Relaxed surfaces of Cu2HgSnSe4 (I-42m)

Miller indices refer to the conventional cell with roughly a = 5.8 Å, c = 11.4 Å. A slab's termination, or an adsorbate's site, needn't be the most stable one. Unless it was free, the lattice is the bulk crystal's, which may come from another functional.

A (102) slab (10 Cu, 5 Hg, 20 Se and 5 Sn atoms), relaxed in r2SCAN:
40
Lattice="5.8641 0 0 0 16.4133 0 0 0 22.8212" pbc="T T F"
Se 1.3 6.157 7.041
Se 1.584 2.444 7.19
Sn 5.713 8.367 7.239
Se 1.396 14.177 7.249
Se 1.579 10.289 7.43
Hg 0.555 0.212 7.681
Cu 0.298 4.25 7.915
Cu 0.35 12.186 7.991
Cu 2.757 2.025 9.205
Hg 2.763 6.261 9.195
Se 4.244 12.084 9.247
Se 4.307 3.934 9.302
Sn 2.904 14.312 9.31
Se 4.246 0.117 9.42
Cu 2.856 10.078 9.428
Se 4.436 8.296 9.566
Se 1.397 1.892 11.249
Cu 5.786 16.398 11.269
Sn 5.787 4.016 11.411
Se 1.419 9.96 11.376
Hg 0.006 12.223 11.411
Se 1.419 14.486 11.446
Se 1.397 6.141 11.572
Cu 5.786 8.048 11.553
Se 4.436 16.15 13.255
Se 4.246 7.916 13.401
Cu 2.856 14.368 13.393
Se 4.307 4.099 13.519
Sn 2.904 10.134 13.511
Hg 2.763 1.772 13.626
Cu 2.757 6.008 13.616
Se 4.244 12.362 13.575
Cu 0.35 12.26 14.83
Cu 0.298 3.783 14.906
Hg 0.555 7.821 15.14
Se 1.579 14.157 15.391
Se 1.584 5.589 15.631
Se 1.396 10.269 15.572
Sn 5.713 16.079 15.582
Se 1.3 1.876 15.78

A (102) slab with H added as an adsorbate (20 Cu, 1 H, 10 Hg, 40 Se and 10 Sn atoms), relaxed in r2SCAN with the first 44 atoms held:
81
Lattice="11.7282 0 0 0 16.4133 0 0 0 22.8212" pbc="T T F"
Se 1.3 6.157 5.791
Se 7.164 6.157 5.791
Se 1.584 2.444 5.94
Se 7.448 2.444 5.94
Sn 5.713 8.367 5.989
Sn 11.577 8.367 5.989
Se 1.396 14.177 5.999
Se 7.26 14.177 5.999
Se 1.579 10.289 6.18
Se 7.443 10.289 6.18
Hg 0.555 0.212 6.431
Hg 6.419 0.212 6.431
Cu 0.298 4.25 6.665
Cu 6.162 4.25 6.665
Cu 0.35 12.186 6.741
Cu 6.214 12.186 6.741
Hg 2.763 6.261 7.945
Hg 8.627 6.261 7.945
Cu 2.757 2.025 7.955
Cu 8.621 2.025 7.955
Se 4.244 12.084 7.997
Se 10.109 12.084 7.997
Se 4.307 3.934 8.052
Se 10.171 3.934 8.052
Sn 2.904 14.312 8.06
Sn 8.768 14.312 8.06
Se 4.246 0.117 8.17
Se 10.11 0.117 8.17
Cu 2.856 10.078 8.178
Cu 8.72 10.078 8.178
Se 4.436 8.296 8.316
Se 10.3 8.296 8.316
Se 1.397 1.892 9.999
Se 7.261 1.892 9.999
Cu 5.786 16.398 10.019
Cu 11.65 16.398 10.019
Se 1.419 9.96 10.126
Se 7.283 9.96 10.126
Sn 5.787 4.016 10.161
Sn 11.651 4.016 10.161
Hg 0.006 12.223 10.161
Hg 5.87 12.223 10.161
Cu 5.786 8.048 10.303
Cu 11.65 8.048 10.303
Se 1.416 14.484 10.202
Se 7.287 14.493 10.204
Se 1.401 6.137 10.335
Se 7.266 6.137 10.331
Se 4.369 16.14 11.997
Se 10.185 16.101 11.972
Hg 2.957 2 12.223
Se 10.1 7.922 12.153
Se 4.247 7.959 12.161
Cu 8.579 14.296 12.234
Se 10.205 4.126 12.298
Se 4.387 4.219 12.33
Sn 8.747 10.132 12.268
Sn 2.894 10.165 12.263
Se 10.079 12.349 12.292
Se 4.19 12.412 12.296
Cu 2.655 14.416 12.322
Hg 8.6 1.938 12.366
Cu 8.596 6.004 12.392
Cu 2.725 6.055 12.398
Sn 0.472 16.118 13.512
Cu 0.265 12.142 13.593
Cu 6.132 12.267 13.583
Cu 0.371 3.857 13.662
Cu 6.231 3.868 13.741
Hg 0.5 7.796 13.879
Hg 6.392 7.851 13.909
Sn 5.757 16.152 14.177
Se 7.244 10.32 14.326
Se 7.333 14.166 14.255
Se 1.369 1.891 14.429
Se 1.412 10.239 14.352
Se 1.468 13.992 14.372
Se 1.631 5.629 14.465
Se 7.501 5.67 14.468
Se 7.162 1.869 14.554
H 4.613 16.097 15.459

A (102) slab with H added as an adsorbate (20 Cu, 1 H, 10 Hg, 40 Se and 10 Sn atoms), relaxed in r2SCAN with the first 44 atoms held:
81
Lattice="11.7282 0 0 0 16.4133 0 0 0 22.8212" pbc="T T F"
Se 1.3 6.157 5.791
Se 7.164 6.157 5.791
Se 1.584 2.444 5.94
Se 7.448 2.444 5.94
Sn 5.713 8.367 5.989
Sn 11.577 8.367 5.989
Se 1.396 14.177 5.999
Se 7.26 14.177 5.999
Se 1.579 10.289 6.18
Se 7.443 10.289 6.18
Hg 0.555 0.212 6.431
Hg 6.419 0.212 6.431
Cu 0.298 4.25 6.665
Cu 6.162 4.25 6.665
Cu 0.35 12.186 6.741
Cu 6.214 12.186 6.741
Hg 2.763 6.261 7.945
Hg 8.627 6.261 7.945
Cu 2.757 2.025 7.955
Cu 8.621 2.025 7.955
Se 4.244 12.084 7.997
Se 10.109 12.084 7.997
Se 4.307 3.934 8.052
Se 10.171 3.934 8.052
Sn 2.904 14.312 8.06
Sn 8.768 14.312 8.06
Se 4.246 0.117 8.17
Se 10.11 0.117 8.17
Cu 2.856 10.078 8.178
Cu 8.72 10.078 8.178
Se 4.436 8.296 8.316
Se 10.3 8.296 8.316
Se 1.397 1.892 9.999
Se 7.261 1.892 9.999
Cu 5.786 16.398 10.019
Cu 11.65 16.398 10.019
Se 1.419 9.96 10.126
Se 7.283 9.96 10.126
Sn 5.787 4.016 10.161
Sn 11.651 4.016 10.161
Hg 0.006 12.223 10.161
Hg 5.87 12.223 10.161
Cu 5.786 8.048 10.303
Cu 11.65 8.048 10.303
Se 1.414 14.488 10.185
Se 7.29 14.49 10.204
Se 1.399 6.14 10.324
Se 7.263 6.14 10.322
Se 4.462 16.186 12.016
Cu 2.916 14.393 12.075
Se 10.336 16.186 12.058
Se 4.243 7.92 12.154
Se 10.117 7.916 12.159
Cu 8.71 14.444 12.178
Se 4.289 4.077 12.255
Se 10.178 4.098 12.277
Sn 8.76 10.125 12.258
Sn 2.916 10.15 12.254
Se 4.258 12.379 12.334
Se 10.053 12.373 12.278
Hg 2.687 1.714 12.392
Hg 8.613 1.761 12.364
Cu 2.757 5.996 12.374
Cu 8.626 5.998 12.372
Cu 6.145 3.815 13.644
Cu 0.252 12.126 13.551
Cu 6.237 12.286 13.586
Cu 0.294 3.844 13.684
Hg 0.544 7.839 13.901
Hg 6.408 7.823 13.886
Se 1.274 14.256 13.887
Se 7.433 14.199 14.166
Se 1.429 10.283 14.349
Se 7.262 10.278 14.321
Se 1.607 5.629 14.415
Se 7.452 5.599 14.393
Sn 5.692 16.119 14.376
Se 7.167 1.909 14.527
Se 1.301 1.91 14.555
Sn 11.224 16.338 14.6
H 2.053 14.108 15.127

A (102) slab with H added as an adsorbate (20 Cu, 1 H, 10 Hg, 40 Se and 10 Sn atoms), relaxed in r2SCAN with the first 44 atoms held:
81
Lattice="11.7282 0 0 0 16.4133 0 0 0 22.8212" pbc="T T F"
Se 1.3 6.157 5.791
Se 7.164 6.157 5.791
Se 1.584 2.444 5.94
Se 7.448 2.444 5.94
Sn 5.713 8.367 5.989
Sn 11.577 8.367 5.989
Se 1.396 14.177 5.999
Se 7.26 14.177 5.999
Se 1.579 10.289 6.18
Se 7.443 10.289 6.18
Hg 0.555 0.212 6.431
Hg 6.419 0.212 6.431
Cu 0.298 4.25 6.665
Cu 6.162 4.25 6.665
Cu 0.35 12.186 6.741
Cu 6.214 12.186 6.741
Hg 2.763 6.261 7.945
Hg 8.627 6.261 7.945
Cu 2.757 2.025 7.955
Cu 8.621 2.025 7.955
Se 4.244 12.084 7.997
Se 10.109 12.084 7.997
Se 4.307 3.934 8.052
Se 10.171 3.934 8.052
Sn 2.904 14.312 8.06
Sn 8.768 14.312 8.06
Se 4.246 0.117 8.17
Se 10.11 0.117 8.17
Cu 2.856 10.078 8.178
Cu 8.72 10.078 8.178
Se 4.436 8.296 8.316
Se 10.3 8.296 8.316
Se 1.397 1.892 9.999
Se 7.261 1.892 9.999
Cu 5.786 16.398 10.019
Cu 11.65 16.398 10.019
Se 1.419 9.96 10.126
Se 7.283 9.96 10.126
Sn 5.787 4.016 10.161
Sn 11.651 4.016 10.161
Hg 0.006 12.223 10.161
Hg 5.87 12.223 10.161
Cu 5.786 8.048 10.303
Cu 11.65 8.048 10.303
Se 1.419 14.489 10.196
Se 7.289 14.483 10.196
Se 1.402 6.137 10.329
Se 7.257 6.143 10.32
Se 4.484 16.087 12.028
Se 10.33 16.129 12.032
Hg 3.005 1.814 12.183
Se 10.132 4.085 12.24
Se 4.232 7.932 12.15
Se 10.127 7.92 12.165
Cu 2.814 14.39 12.161
Cu 8.712 14.372 12.156
Se 4.327 4.157 12.302
Sn 8.772 10.133 12.261
Sn 2.912 10.163 12.256
Se 4.253 12.381 12.314
Se 10.112 12.364 12.321
Hg 8.622 1.69 12.388
Cu 2.71 6.025 12.4
Cu 8.621 6.012 12.367
Cu 0.272 4.107 13.617
Cu 0.339 12.303 13.602
Cu 6.221 12.26 13.578
Cu 6.189 3.796 13.691
Hg 6.391 7.832 13.867
Hg 0.548 7.877 13.923
Se 1.035 1.872 14.083
Se 1.546 14.214 14.161
Se 7.451 14.158 14.164
Se 1.417 10.329 14.327
Se 7.27 10.271 14.323
Se 7.458 5.621 14.393
Sn 5.695 16.058 14.416
Se 7.168 1.865 14.535
Se 1.655 5.696 14.509
Sn 11.277 15.853 14.546
H 1.873 1.947 15.29

A (102) slab (20 Cu, 10 Hg, 40 Se and 10 Sn atoms), relaxed in r2SCAN with the first 44 atoms held:
80
Lattice="11.7282 0 0 0 16.4133 0 0 0 22.8212" pbc="T T F"
Se 1.3 6.157 5.791
Se 7.164 6.157 5.791
Se 1.584 2.444 5.94
Se 7.448 2.444 5.94
Sn 5.713 8.367 5.989
Sn 11.577 8.367 5.989
Se 1.396 14.177 5.999
Se 7.26 14.177 5.999
Se 1.579 10.289 6.18
Se 7.443 10.289 6.18
Hg 0.555 0.212 6.431
Hg 6.419 0.212 6.431
Cu 0.298 4.25 6.665
Cu 6.162 4.25 6.665
Cu 0.35 12.186 6.741
Cu 6.214 12.186 6.741
Hg 2.763 6.261 7.945
Hg 8.627 6.261 7.945
Cu 2.757 2.025 7.955
Cu 8.621 2.025 7.955
Se 4.244 12.084 7.997
Se 10.109 12.084 7.997
Se 4.307 3.934 8.052
Se 10.171 3.934 8.052
Sn 2.904 14.312 8.06
Sn 8.768 14.312 8.06
Se 4.246 0.117 8.17
Se 10.11 0.117 8.17
Cu 2.856 10.078 8.178
Cu 8.72 10.078 8.178
Se 4.436 8.296 8.316
Se 10.3 8.296 8.316
Se 1.397 1.892 9.999
Se 7.261 1.892 9.999
Cu 5.786 16.398 10.019
Cu 11.65 16.398 10.019
Se 1.419 9.96 10.126
Se 7.283 9.96 10.126
Sn 5.787 4.016 10.161
Sn 11.651 4.016 10.161
Hg 0.006 12.223 10.161
Hg 5.87 12.223 10.161
Cu 5.786 8.048 10.303
Cu 11.65 8.048 10.303
Se 1.411 14.481 10.197
Se 7.288 14.492 10.204
Se 1.4 6.138 10.332
Se 7.265 6.137 10.325
Se 4.43 16.115 12.009
Se 10.185 16.122 11.979
Hg 3.027 1.939 12.191
Se 10.114 7.915 12.157
Se 4.236 7.957 12.153
Cu 8.612 14.284 12.206
Se 10.202 4.111 12.292
Se 4.376 4.219 12.32
Sn 8.747 10.114 12.269
Sn 2.897 10.17 12.261
Se 10.082 12.335 12.303
Se 4.209 12.408 12.304
Cu 2.698 14.431 12.289
Hg 8.549 1.935 12.411
Cu 8.619 6.006 12.376
Cu 2.71 6.057 12.395
Sn 0.499 16.131 13.487
Cu 0.375 3.864 13.644
Cu 0.274 12.155 13.596
Cu 6.175 12.273 13.569
Cu 6.214 3.783 13.735
Hg 0.523 7.8 13.896
Hg 6.393 7.826 13.889
Se 7.391 14.151 14.226
Se 7.235 10.285 14.318
Se 1.496 14.004 14.341
Se 1.4 1.905 14.39
Se 7.474 5.626 14.412
Se 1.419 10.247 14.352
Sn 5.645 16.064 14.38
Se 1.637 5.623 14.471
Se 7.141 1.84 14.594
